Relaxed point defects in CeHf3O8 (P-1)

Each is one defect in a periodic cell, named by the atoms that it adds and removes. Nearby atoms may have rearranged, and its site needn't be the most stable one. Unless it was free, the lattice is the bulk crystal's, which may come from another functional.

One O vacancy (Ce8Hf24O63, charge +2), loosely relaxed in r2SCAN:
95
Lattice="1.5316 10.7486 0.0239 -9.7128 5.4559 -0.0009 -0.5936 -5.3249 10.3903" pbc="T T T"
Hf -1.043 1.502 0.011
Hf -0.278 7 0.123
Hf -5.433 6.976 0.175
Hf -4.705 12.323 0.175
O -2.064 3.165 1.092
O -9.54 5.191 1.135
O 0.371 2.488 1.199
O -4.799 2.653 1.239
O -6.442 8.618 1.188
O -1.255 8.608 1.16
O -3.521 10.606 1.248
O -5.68 13.996 1.17
O -4.238 5.213 1.253
O -3.999 8.029 1.261
O -8.517 13.367 1.294
O -2.161 0.488 1.362
O -1.342 5.835 1.388
O -6.624 5.892 1.389
O -5.912 11.297 1.435
O -8.714 10.437 1.529
Hf -0.709 4.024 2.29
Hf -5.801 4.226 2.39
Hf -5.036 9.605 2.394
Hf 0.178 9.555 2.382
Ce -3.775 1.199 2.702
Ce -8.296 6.545 2.659
Ce -2.99 6.567 2.709
Ce -7.515 11.919 2.853
O -7.448 4.648 3.595
O -2.13 4.664 3.627
O -6.634 10.005 3.604
O -1.432 10.034 3.612
O 0.228 2.891 3.842
O -0.26 0.118 3.922
O -5.026 2.929 3.907
O -4.692 5.515 3.936
O -4.267 8.302 3.914
O 0.959 8.265 3.94
O -3.957 10.912 3.969
O -7.76 2.084 4.23
O -2.495 2.075 4.199
O -6.968 7.37 4.191
O -1.77 7.478 4.223
Hf -7.836 9.097 4.938
O -8.848 10.914 4.871
Hf -8.683 3.905 5.013
Hf -3.46 3.883 4.989
Hf -2.728 9.304 5.008
Hf -6.101 1.624 5.385
Hf -0.865 1.59 5.362
Hf -5.3 6.967 5.383
Hf -0.199 7.129 5.427
O -2.609 -1.866 6.193
O -7.059 3.422 6.192
O -1.806 3.412 6.153
O -6.275 8.786 6.179
O -4.864 0.003 6.45
O -4.04 5.352 6.435
O -9.8 2.551 6.532
O -4.53 2.585 6.467
O -9.295 5.38 6.463
O -8.994 8.033 6.476
O -3.76 7.96 6.479
O -7.446 0.824 6.74
O -2.105 0.845 6.78
O -6.59 6.215 6.775
O -1.321 6.168 6.806
Ce -1.286 -1.071 7.716
Ce -0.634 4.205 7.703
Ce -5.76 4.316 7.671
Ce -5.037 9.686 7.694
Hf -3.74 1.289 7.977
Hf -8.188 6.681 8.018
Hf -2.969 6.682 7.987
Hf -8.844 1.465 8.1
O 0.693 5.769 8.867
O -2.895 -0.318 9.031
O -7.369 5.024 9.02
O -6.659 10.424 9.035
O -3.063 -3.049 9.134
O -5.304 0.302 9.118
O 0.51 2.838 9.138
O -4.714 2.854 9.136
O -2.098 5.056 9.068
O -4.496 5.677 9.123
O -3.992 8.238 9.133
O -0.209 -2.463 9.169
O -0.004 0.283 9.248
O -2.254 2.353 9.159
O -6.756 7.638 9.231
O -7.476 2.343 9.271
Hf -4.106 -1.449 10.196
Hf -3.316 3.937 10.251
Hf -8.514 4 10.342
Hf -7.72 9.239 10.284

One Ce vacancy (Ce7Hf24O64, charge -4), loosely relaxed in r2SCAN:
95
Lattice="1.5316 10.7486 0.0239 -9.7128 5.4559 -0.0009 -0.5936 -5.3249 10.3903" pbc="T T T"
Hf -4.708 12.412 0.146
Hf -5.49 7.002 0.153
Hf -0.192 6.955 0.195
Hf -0.885 1.538 0.251
O -6.317 8.801 0.995
O -9.615 5.248 1.142
O -1.149 8.652 1.126
O -5.69 14.091 1.096
O -1.965 3.227 1.188
O -4.138 5.198 1.247
O -9.242 8.171 1.231
O -8.658 10.671 1.243
O -4.81 2.667 1.263
O -3.98 8.003 1.282
O -3.442 10.545 1.272
O -8.452 13.445 1.3
O -6.555 5.964 1.357
O -2.173 0.575 1.493
O -1.322 5.891 1.461
O -5.763 11.386 1.497
Hf -0.502 4.161 2.418
Hf -5.952 4.388 2.384
Hf -5.012 9.613 2.379
Hf 0.257 9.651 2.451
Ce -3.831 1.207 2.75
Ce -3.025 6.508 2.74
Ce -7.484 11.981 2.76
O -6.682 9.998 3.541
O -7.473 4.548 3.592
O -2.224 4.58 3.602
O -1.512 9.96 3.578
O -5.036 2.936 3.936
O 0.49 5.528 3.896
O 0.972 8.226 3.918
O -4.263 8.319 3.914
O 0.083 2.963 4.001
O -4.739 5.548 3.972
O -4.008 10.929 3.972
O -0.434 -0.008 4.052
O -2.573 1.985 4.308
O -7.032 7.424 4.331
O -1.783 7.36 4.292
O -6.29 12.757 4.346
Hf -7.886 9.121 4.919
Hf -3.454 3.851 5.028
Hf -8.698 3.971 4.953
Hf -2.674 9.21 5.027
Hf -0.797 1.563 5.293
Hf -5.422 7.045 5.333
Hf -6.105 1.664 5.369
Hf -0.06 6.954 5.373
O -6.994 3.512 6.131
O -0.981 8.816 6.13
O -1.788 3.444 6.172
O -6.217 8.908 6.162
O -4.776 -0.054 6.424
O -8.522 10.758 6.396
O -4.521 2.541 6.504
O -9.757 2.61 6.471
O -4.008 5.279 6.491
O -9.225 5.387 6.471
O -3.731 7.927 6.507
O -8.968 7.963 6.504
O -7.309 0.906 6.808
O -2.062 0.854 6.814
O -1.316 6.24 6.813
O -6.542 6.286 6.852
Ce -1.257 -1.077 7.635
Ce -0.474 4.284 7.61
Ce -5.748 4.33 7.67
Ce -4.951 9.706 7.67
Hf -8.986 1.309 7.966
Hf -3.721 1.259 8.008
Hf -2.958 6.626 8.028
Hf -8.216 6.675 8.019
O -2.976 -0.51 8.926
O -2.183 4.871 8.926
O -7.448 4.96 8.94
O -6.667 10.327 8.927
O -0.292 -2.563 9.092
O -0.09 0.285 9.139
O -5.316 0.359 9.097
O -4.709 2.889 9.114
O 0.704 5.674 9.094
O -3.974 8.243 9.148
O -7.595 2.231 9.25
O 0.473 2.836 9.153
O -4.535 5.713 9.16
O -3.11 -3.266 9.348
O -2.345 2.125 9.332
O -6.824 7.603 9.283
Hf -4.032 -1.548 10.304
Hf -8.568 3.889 10.286
Hf -3.271 3.865 10.275
Hf -7.812 9.359 10.278

One Ce vacancy (Ce7Hf24O64, charge -3, atomic moments summing to 0.9 μB), loosely relaxed in r2SCAN:
95
Lattice="1.5316 10.7486 0.0239 -9.7128 5.4559 -0.0009 -0.5936 -5.3249 10.3903" pbc="T T T"
Hf -5.497 6.991 0.148
Hf -4.722 12.412 0.139
Hf -0.19 6.947 0.184
Hf -0.879 1.529 0.259
O -6.326 8.786 1
O -5.722 14.08 1.134
O -4.821 2.663 1.247
O -1.974 3.207 1.201
O -4.163 5.203 1.236
O -9.613 5.252 1.154
O -9.241 8.171 1.231
O -1.171 8.616 1.152
O -8.664 10.674 1.244
O -6.584 5.958 1.344
O -3.993 7.993 1.284
O -3.449 10.524 1.288
O -8.461 13.45 1.29
O -1.33 5.862 1.431
O -2.186 0.55 1.472
O -5.768 11.37 1.484
Hf -0.504 4.154 2.4
Hf -5.966 4.397 2.381
Hf -5.026 9.602 2.395
Hf 0.253 9.646 2.451
Ce -3.835 1.206 2.732
Ce -3.004 6.518 2.714
Ce -7.474 11.997 2.741
O -6.709 10.007 3.546
O -2.209 4.588 3.596
O -1.505 9.97 3.582
O -7.428 4.657 3.657
O -5.033 2.935 3.93
O 0.508 5.508 3.931
O 0.98 8.224 3.916
O -4.249 8.295 3.926
O -0.428 -0.009 4.049
O 0.121 2.955 3.991
O -4.724 5.547 3.952
O -4.009 10.921 3.972
O -2.558 1.994 4.29
O -7.791 2.061 4.275
O -1.778 7.363 4.289
O -6.984 7.479 4.451
Hf -7.996 9.28 4.948
Hf -3.444 3.839 5.004
Hf -8.687 3.986 4.95
Hf -2.67 9.223 5.01
Hf -0.794 1.56 5.295
Hf -6.105 1.665 5.36
Hf -5.239 6.935 5.417
Hf -0.076 6.974 5.386
O -6.233 8.813 6.034
O -0.99 8.813 6.136
O -1.791 3.445 6.169
O -7.01 3.482 6.163
O -4.795 -0.07 6.425
O -4.038 5.311 6.444
O -8.524 10.752 6.403
O -4.522 2.538 6.499
O -9.761 2.608 6.473
O -9.216 5.402 6.469
O -3.73 7.911 6.518
O -8.977 7.991 6.503
O -2.066 0.847 6.803
O -7.344 0.859 6.761
O -1.319 6.234 6.828
O -6.517 6.263 6.855
Ce -1.254 -1.075 7.637
Ce -0.509 4.268 7.642
Ce -4.976 9.703 7.647
Ce -5.761 4.306 7.693
Hf -8.985 1.321 7.973
Hf -3.725 1.254 8.007
Hf -8.203 6.68 8.003
Hf -2.933 6.636 8.072
O -2.983 -0.506 8.929
O -2.19 4.875 8.949
O -6.656 10.33 8.918
O -7.435 4.983 8.959
O -0.292 -2.562 9.099
O -0.08 0.282 9.129
O -5.346 0.362 9.063
O -4.704 2.88 9.123
O 0.716 5.667 9.099
O -3.975 8.266 9.133
O -7.584 2.246 9.224
O 0.478 2.833 9.154
O -4.532 5.723 9.161
O -2.333 2.134 9.315
O -6.812 7.633 9.265
O -3.107 -3.262 9.358
Hf -4.036 -1.546 10.31
Hf -8.566 3.897 10.286
Hf -3.277 3.854 10.296
Hf -7.814 9.369 10.28

One Hf vacancy (Ce8Hf23O64, charge -4), loosely relaxed in r2SCAN:
95
Lattice="1.5316 10.7486 0.0239 -9.7128 5.4559 -0.0009 -0.5936 -5.3249 10.3903" pbc="T T T"
Hf -0.2 7.003 0.148
Hf -4.819 12.407 0.123
Hf -0.963 1.573 0.187
Hf -5.502 6.91 0.168
O -1.945 3.277 1.136
O -1.248 8.67 1.127
O -4.743 2.635 1.209
O -4.068 7.961 1.249
O -6.524 8.501 1.247
O -5.944 11.066 1.16
O -4.225 5.154 1.306
O -9.661 5.51 1.347
O -9.244 8.154 1.283
O -8.7 10.674 1.276
O -6.636 5.763 1.363
O -1.378 5.917 1.441
O 1.079 7.984 1.395
O -3.499 10.471 1.368
O -0.773 11.282 1.365
O -5.636 13.612 1.605
Hf -5.836 4.149 2.408
Hf -0.518 4.268 2.399
Hf -5.083 9.557 2.365
Hf 0.204 9.618 2.355
Ce -7.343 12.152 2.612
Ce -3.831 1.171 2.732
Ce -3.021 6.546 2.745
Ce -8.261 6.602 2.674
O -2.175 4.631 3.621
O -7.417 4.696 3.641
O -1.436 10.016 3.633
O -6.658 10.129 3.551
O -4.989 2.95 3.936
O 0.226 2.934 3.907
O 0.519 5.551 3.913
O -4.23 8.335 3.898
O -0.222 0.167 4.013
O -4.704 5.562 3.991
O 1.006 8.343 3.951
O -3.994 10.95 3.985
O -6.961 7.496 4.156
O -2.51 2.021 4.279
O -7.791 2.089 4.324
O -1.754 7.408 4.27
Hf -7.903 9.345 4.947
Hf -3.369 3.852 5.05
Hf -8.686 3.955 5.034
Hf -2.673 9.247 5.06
Hf -6.087 1.636 5.404
Hf -0.823 1.635 5.418
Hf -5.344 7.043 5.357
Hf -0.047 6.979 5.377
O -6.218 8.89 6.041
O -2.521 -1.914 6.135
O -6.982 3.505 6.153
O -1.692 3.464 6.161
O -8.891 8.009 6.445
O -8.478 10.795 6.374
O -4.796 -0.051 6.455
O -9.748 2.649 6.49
O -4.485 2.554 6.495
O -3.981 5.294 6.494
O -9.272 5.407 6.485
O -3.747 7.903 6.482
O -6.56 6.25 6.724
O -7.313 0.924 6.787
O -2.073 0.876 6.839
O -1.299 6.238 6.797
Ce -1.248 -1.085 7.688
Ce -5.717 4.345 7.653
Ce -0.35 4.305 7.743
Ce -5.111 9.655 7.744
Hf -3.761 1.232 8.026
Hf -8.937 1.331 8.037
Hf -2.931 6.604 8.019
Hf -8.202 6.72 8.043
O -6.681 10.378 8.813
O -2.957 -0.489 8.934
O -7.418 4.94 8.899
O -2.154 4.86 8.923
O 0.323 2.664 9.042
O 0.604 5.884 9.009
O -4.81 2.847 9.121
O -6.684 7.542 9.108
O -3.993 8.201 9.136
O -0.235 -2.476 9.184
O -0.042 0.208 9.195
O -5.302 0.271 9.174
O -4.477 5.627 9.221
O -3.126 -3.199 9.288
O -7.559 2.251 9.309
O -2.446 2.132 9.356
Hf -3.343 3.897 10.243
Hf -4.08 -1.53 10.263
Hf -8.517 3.989 10.297

One Hf vacancy (Ce8Hf23O64, charge -3, atomic moments summing to 0.9 μB), loosely relaxed in r2SCAN:
95
Lattice="1.5316 10.7486 0.0239 -9.7128 5.4559 -0.0009 -0.5936 -5.3249 10.3903" pbc="T T T"
Hf -0.203 7.015 0.141
Hf -0.938 1.584 0.231
Hf -5.496 6.932 0.175
Hf -4.801 12.383 0.15
O -1.909 3.285 1.124
O -1.239 8.694 1.113
O -4.709 2.635 1.214
O -6.49 8.532 1.217
O -5.958 11.08 1.178
O -4.217 5.168 1.27
O -4.043 7.983 1.257
O -9.216 8.15 1.286
O -3.515 10.517 1.338
O -8.687 10.67 1.275
O -2.283 0.552 1.368
O -9.643 5.51 1.35
O -6.626 5.779 1.374
O 1.082 7.98 1.395
O -1.362 5.93 1.451
O -5.614 13.621 1.601
Hf -5.833 4.153 2.407
Hf -0.5 4.276 2.405
Hf -5.075 9.572 2.368
Hf 0.207 9.616 2.351
Ce -7.355 12.143 2.619
Ce -3.822 1.167 2.748
Ce -3.015 6.548 2.739
Ce -8.252 6.595 2.688
O -2.178 4.619 3.606
O -7.415 4.69 3.65
O -1.444 9.995 3.629
O -6.657 10.122 3.557
O -4.997 2.944 3.941
O 0.227 2.934 3.913
O 0.517 5.556 3.897
O -4.238 8.331 3.906
O 0.998 8.344 3.95
O -0.217 0.167 4.013
O -4.699 5.559 3.986
O -3.993 10.946 3.989
O -6.963 7.506 4.184
O -2.508 2.016 4.287
O -7.804 2.072 4.339
O -1.774 7.391 4.297
Hf -7.908 9.359 4.944
Hf -3.368 3.849 5.041
Hf -8.692 3.96 5.03
Hf -2.676 9.237 5.06
Hf -5.329 7.035 5.344
Hf -6.097 1.641 5.403
Hf -0.817 1.637 5.42
Hf -0.053 6.989 5.367
O -2.525 -1.909 6.134
O -1.682 3.472 6.149
O -6.208 8.918 6.073
O -7.004 3.485 6.17
O -8.486 10.825 6.347
O -8.879 8.023 6.448
O -4.834 -0.072 6.469
O -4.492 2.552 6.492
O -9.753 2.674 6.481
O -3.963 5.305 6.481
O -9.284 5.427 6.48
O -3.771 7.922 6.511
O -6.553 6.251 6.715
O -7.283 0.9 6.844
O -2.094 0.892 6.84
O -1.268 6.242 6.822
Ce -5.712 4.351 7.642
Ce -1.266 -1.056 7.685
Ce -0.339 4.278 7.716
Ce -5.115 9.639 7.743
Hf -3.794 1.232 8.024
Hf -8.942 1.425 7.97
Hf -2.912 6.594 8.028
Hf -8.177 6.722 8.056
O -6.968 10.31 8.749
O -3.005 -0.492 8.915
O -2.117 4.843 8.919
O -7.43 4.911 8.882
O 0.317 2.666 9.028
O 0.744 5.837 9.047
O -5.39 0.266 9.14
O -4.83 2.837 9.127
O -6.657 7.51 9.118
O -3.974 8.207 9.128
O -0.261 -2.469 9.162
O -0.043 0.21 9.2
O -4.447 5.607 9.198
O -3.09 -3.241 9.307
O -7.599 2.201 9.323
O -2.468 2.119 9.364
Hf -3.341 3.896 10.235
Hf -4.063 -1.548 10.274
Hf -8.526 3.981 10.292

One interstitial O atom (Ce8Hf24O65, charge -2), loosely relaxed in r2SCAN:
97
Lattice="1.5316 10.7486 0.0239 -9.7128 5.4559 -0.0009 -0.5936 -5.3249 10.3903" pbc="T T T"
Hf -4.754 12.397 0.115
Hf -0.967 1.591 0.212
Hf -0.185 6.984 0.2
O -7.084 3.528 0.996
O -6.493 8.737 1.033
O -1.915 3.277 1.102
O -1.153 8.653 1.127
O -4.092 7.934 1.224
O -8.715 10.727 1.222
O -4.801 2.52 1.259
O -9.542 5.31 1.284
O -9.221 8.143 1.312
O -8.423 13.505 1.312
O -4.103 4.945 1.377
O -3.423 10.397 1.381
O -2.149 0.554 1.494
O -1.36 5.94 1.487
O -5.741 11.391 1.534
O -6.206 6.154 1.842
Hf -5.751 4.218 2.433
Hf -0.562 4.241 2.423
Hf -5.05 9.539 2.372
Hf 0.218 9.589 2.43
Ce -3.11 6.501 2.712
Ce -8.193 6.597 2.691
Ce -3.833 1.119 2.768
Ce -7.495 11.986 2.761
O -7.487 4.583 3.536
O -6.743 9.958 3.523
O -2.208 4.574 3.624
O -1.445 9.948 3.644
O -5.03 2.893 3.936
O 0.211 2.902 3.933
O 0.463 5.54 3.863
O -4.296 8.262 3.895
O -0.247 0.126 3.969
O 0.97 8.273 3.959
O -3.997 10.857 4.022
O -4.698 5.459 4.08
O -2.551 1.985 4.306
O -7.069 7.341 4.348
O -1.822 7.351 4.282
O -6.271 12.758 4.348
Hf -8.687 3.915 5.025
Hf -2.706 9.179 5.035
Hf -7.918 9.266 5.01
Hf -3.442 3.841 5.07
Hf -6.086 1.615 5.4
Hf -0.849 1.608 5.383
Hf -5.337 6.962 5.421
Hf -0.103 6.966 5.399
O -6.145 8.888 5.986
O -6.951 3.539 6.068
O -1.003 8.804 6.14
O -1.739 3.443 6.157
O -8.611 10.807 6.281
O -4.815 -0.093 6.477
O -4.519 2.522 6.513
O -9.744 2.616 6.522
O -9.25 5.383 6.463
O -3.758 7.887 6.504
O -8.963 8.008 6.501
O -4.064 5.277 6.555
O -2.085 0.853 6.833
O -1.353 6.239 6.836
O -7.272 0.935 6.882
O -6.554 6.318 6.891
Ce -1.269 -1.103 7.632
Ce -0.441 4.33 7.663
Ce -5.032 9.633 7.658
Ce -5.859 4.279 7.756
Hf -3.765 1.209 8.045
Hf -3 6.552 8.045
Hf -8.896 1.313 8.107
Hf -8.209 6.778 8.067
O -7.108 9.978 8.27
O -3.002 -0.55 8.902
O -7.441 2.72 8.883
O -2.217 4.807 8.919
O -0.069 0.278 9.12
O -4.781 2.811 9.118
O -7.338 5.238 9.144
O -4.015 8.178 9.125
O -0.301 -2.531 9.188
O -5.359 0.264 9.194
O 0.446 2.849 9.185
O 0.63 5.69 9.172
O -4.539 5.626 9.257
O -6.812 7.74 9.311
O -3.154 -3.295 9.352
O -2.393 2.078 9.368
O -8.147 0.704 10.071
Hf -8.592 4.058 10.196
Hf -7.695 9.547 10.191
Hf -4.077 -1.579 10.258
Hf -3.334 3.811 10.28
Hf -6.337 1.692 10.387

One interstitial O atom (Ce8Hf24O65, charge -1, atomic moments summing to 0.9 μB), loosely relaxed in r2SCAN:
97
Lattice="1.5316 10.7486 0.0239 -9.7128 5.4559 -0.0009 -0.5936 -5.3249 10.3903" pbc="T T T"
Hf -0.979 1.592 0.2
Hf -0.201 6.968 0.193
Hf -4.733 12.376 0.156
O -1.931 3.277 1.13
O -1.176 8.642 1.148
O -6.482 8.72 1.056
O -4.1 7.932 1.225
O -8.717 10.705 1.244
O -5.643 14.126 1.152
O -4.794 2.557 1.273
O -4.175 5.02 1.349
O -9.493 5.3 1.285
O -9.224 8.118 1.3
O -8.445 13.504 1.287
O -3.449 10.443 1.354
O -2.137 0.543 1.48
O -1.372 5.925 1.471
O -5.786 11.339 1.502
O -6.395 6.091 1.684
Hf -5.79 4.22 2.428
Hf -0.555 4.241 2.423
Hf -5.061 9.548 2.373
Hf 0.213 9.594 2.428
Ce -3.09 6.522 2.726
Ce -3.817 1.142 2.768
Ce -8.247 6.613 2.765
Ce -7.482 11.999 2.759
O -7.468 4.636 3.601
O -2.206 4.602 3.627
O -6.717 9.997 3.558
O -1.44 9.966 3.641
O -5.033 2.919 3.939
O 0.211 2.917 3.94
O 0.48 5.537 3.896
O -4.282 8.289 3.905
O 0.978 8.281 3.949
O -0.265 0.136 3.984
O -4.722 5.506 4.036
O -3.976 10.889 4.018
O -7.788 2.039 4.309
O -2.549 2.012 4.301
O -7.032 7.408 4.331
O -1.813 7.374 4.283
Hf -8.687 3.92 5.037
Hf -2.701 9.208 5.037
Hf -7.912 9.291 5.019
Hf -3.448 3.865 5.058
Hf -6.082 1.627 5.403
Hf -0.859 1.624 5.396
Hf -5.325 6.994 5.424
Hf -0.109 6.98 5.394
O -6.159 8.907 6.05
O -6.973 3.518 6.112
O -0.996 8.816 6.142
O -1.753 3.453 6.166
O -8.581 10.837 6.334
O -4.809 -0.07 6.476
O -4.512 2.544 6.509
O -9.741 2.614 6.514
O -4.061 5.309 6.524
O -9.247 5.394 6.475
O -3.755 7.923 6.522
O -8.968 8.022 6.501
O -2.077 0.853 6.828
O -1.348 6.242 6.836
O -7.291 0.921 6.864
O -6.559 6.314 6.867
Ce -1.266 -1.105 7.649
Ce -5.829 4.297 7.735
Ce -0.469 4.325 7.677
Ce -4.991 9.683 7.693
Hf -3.735 1.238 8.032
Hf -8.959 1.292 8.027
Hf -2.992 6.59 8.045
Hf -8.214 6.742 8.043
O -7.187 9.932 8.22
O -2.954 -0.519 8.931
O -2.21 4.848 8.943
O -7.484 2.581 9.006
O -0.069 0.264 9.139
O -4.767 2.837 9.123
O -7.362 5.162 9.081
O -0.286 -2.561 9.173
O -5.274 0.296 9.166
O 0.448 2.823 9.17
O -4.538 5.655 9.222
O 0.639 5.683 9.185
O -4.012 8.216 9.151
O -3.147 -3.256 9.341
O -2.371 2.119 9.346
O -6.808 7.685 9.33
O -7.95 0.252 9.798
Hf -8.583 4.028 10.213
Hf -7.735 9.413 10.238
Hf -4.065 -1.538 10.269
Hf -3.324 3.836 10.285
Hf -6.252 1.677 10.39

One interstitial Ce atom (Ce9Hf24O64, charge +4), loosely relaxed in r2SCAN:
97
Lattice="1.5316 10.7486 0.0239 -9.7128 5.4559 -0.0009 -0.5936 -5.3249 10.3903" pbc="T T T"
Hf -3.25 3.803 0.075
Hf -5.484 7.019 0.092
Hf -0.94 1.417 0.18
Hf -0.2 6.791 0.172
Hf -4.691 12.416 0.165
O -6.435 8.694 1.047
O -4.286 5.241 1.121
O -3.528 10.604 1.076
O -5.68 14.062 1.145
O -1.541 5.532 1.154
O -9.234 8.045 1.25
O -0.752 10.945 1.233
O -4.793 2.675 1.346
O -9.532 5.232 1.277
O -4.024 8.017 1.298
O -8.766 10.641 1.263
O -5.935 11.321 1.32
O -8.509 13.424 1.258
O -2.023 2.877 1.387
O -6.645 5.984 1.39
O -1.285 8.268 1.361
Hf -5.027 9.633 2.145
Hf -5.806 4.325 2.332
Hf -0.562 4.116 2.381
Hf 0.171 9.486 2.429
Ce -2.965 6.546 2.646
Ce -3.71 1.202 2.665
Ce -8.282 6.528 2.749
Ce -7.536 11.988 2.675
O -6.788 9.934 3.511
O -7.49 4.569 3.579
O -2.204 4.604 3.556
O -1.49 9.953 3.612
O -4.165 11.233 3.569
O -4.776 5.761 3.765
O 0.06 2.731 3.892
O -4.96 3.166 3.943
O 0.452 5.336 3.922
O 0.923 8.144 3.929
O -0.339 -0.02 3.951
O -4.316 8.558 4.014
O -2.608 1.955 4.307
O -1.776 7.248 4.295
O -7.108 7.406 4.316
O -6.334 12.691 4.401
Hf -8.822 3.917 5.017
Hf -3.293 3.892 5.05
Hf -8.215 9.105 5.008
Hf -2.484 9.045 5.098
Ce -5.434 10.434 5.107
Hf -0.932 1.446 5.416
Hf -6.049 2.279 5.361
Hf -0.032 6.802 5.424
Hf -5.328 6.957 5.367
O -7.047 3.711 6.148
O -4.964 -0.206 6.16
O -1.747 3.316 6.188
O -6.354 8.859 6.17
O -4.094 5.334 6.311
O -0.962 8.586 6.261
O -9.373 5.341 6.445
O -8.52 10.681 6.397
O -9.735 2.558 6.482
O -9.052 7.909 6.482
O -4.481 2.62 6.574
O -3.793 7.894 6.579
O -2.211 0.692 6.768
O -7.274 0.967 6.832
O -1.338 6.061 6.791
O -6.576 6.284 6.798
Ce -1.322 -1.182 7.742
Ce -0.54 4.188 7.749
Ce -5.63 4.466 7.796
Hf -8.928 1.317 8.008
Hf -8.17 6.66 8.008
Hf -2.853 6.707 8.046
Ce -4.924 9.601 7.991
Hf -3.663 1.344 8.065
O -5.36 0.53 8.93
O -3.014 -0.437 8.989
O -2.226 4.925 8.985
O -7.339 5.074 9.038
O -4.55 5.978 8.973
O -0.27 -2.643 9.141
O -8.078 -0.295 9.076
O -0.042 0.146 9.136
O 0.756 5.52 9.15
O -2.197 2.202 9.243
O -7.54 2.349 9.188
O 0.529 2.714 9.16
O -4.621 2.98 9.222
O -6.692 7.776 9.174
O -2.949 -3.17 9.267
O -3.797 8.354 9.298
Hf -8.56 3.93 10.202
Hf -7.776 9.297 10.252
Hf -3.125 3.82 10.393

One interstitial Ce atom (Ce9Hf24O64, charge +3, atomic moments summing to 1 μB), loosely relaxed in r2SCAN:
97
Lattice="1.5316 10.7486 0.0239 -9.7128 5.4559 -0.0009 -0.5936 -5.3249 10.3903" pbc="T T T"
Hf -3.257 3.803 0.071
Hf -5.482 7.016 0.092
Hf -0.942 1.411 0.181
Hf -0.202 6.786 0.176
Hf -4.683 12.419 0.165
O -4.287 5.233 1.125
O -6.439 8.695 1.053
O -3.515 10.605 1.073
O -5.683 14.062 1.14
O -1.537 5.529 1.155
O -9.233 8.044 1.247
O -0.745 10.939 1.227
O -8.523 13.44 1.245
O -9.529 5.235 1.278
O -4.028 8.024 1.29
O -8.775 10.638 1.259
O -5.928 11.31 1.29
O -4.794 2.678 1.355
O -2.021 2.875 1.381
O -6.639 5.986 1.396
O -1.288 8.26 1.367
Hf -5.028 9.643 2.142
Hf -5.806 4.32 2.336
Hf -0.561 4.113 2.384
Hf 0.166 9.483 2.43
Ce -2.968 6.549 2.648
Ce -3.719 1.19 2.667
Ce -8.283 6.525 2.744
Ce -7.515 11.997 2.677
O -6.783 9.919 3.515
O -4.192 11.232 3.545
O -7.5 4.562 3.573
O -2.211 4.59 3.551
O -1.497 9.941 3.608
O -4.795 5.753 3.763
O 0.06 2.722 3.888
O -4.966 3.157 3.948
O 0.445 5.325 3.93
O 0.913 8.152 3.937
O -0.343 -0.017 3.951
O -4.314 8.549 4.011
O -2.609 1.946 4.317
O -1.766 7.237 4.303
O -7.114 7.389 4.308
O -6.331 12.709 4.426
Hf -8.823 3.91 5.016
Hf -3.294 3.877 5.047
Hf -8.212 9.105 4.998
Hf -2.484 9.033 5.099
Ce -5.423 10.43 5.112
Hf -0.934 1.45 5.418
Hf -6.063 2.281 5.368
Hf -0.026 6.807 5.422
Hf -5.329 6.955 5.362
O -4.941 -0.19 6.138
O -6.366 8.851 6.147
O -1.744 3.323 6.187
O -7.041 3.729 6.151
O -4.097 5.328 6.301
O -0.958 8.592 6.262
O -9.366 5.345 6.443
O -8.506 10.685 6.394
O -9.732 2.562 6.489
O -9.053 7.911 6.478
O -4.481 2.621 6.581
O -3.783 7.883 6.566
O -2.201 0.7 6.782
O -7.269 0.987 6.839
O -1.329 6.069 6.795
O -6.571 6.293 6.801
Ce -1.32 -1.183 7.746
Ce -0.537 4.196 7.745
Ce -5.628 4.468 7.794
Hf -8.922 1.32 8.02
Hf -8.172 6.665 8.002
Ce -4.92 9.6 8.001
Hf -3.664 1.351 8.074
Hf -2.848 6.712 8.052
O -5.345 0.553 8.942
O -3.016 -0.443 8.988
O -2.237 4.924 8.981
O -7.348 5.073 9.025
O -4.558 5.981 8.965
O -8.099 -0.277 9.094
O -0.042 0.152 9.131
O 0.735 5.521 9.146
O -0.265 -2.64 9.153
O -7.535 2.357 9.191
O 0.525 2.714 9.154
O -4.62 2.999 9.225
O -6.699 7.772 9.179
O -2.932 -3.172 9.261
O -2.201 2.199 9.254
O -3.776 8.323 9.313
Hf -8.556 3.938 10.208
Hf -7.778 9.301 10.248
Hf -3.123 3.823 10.397
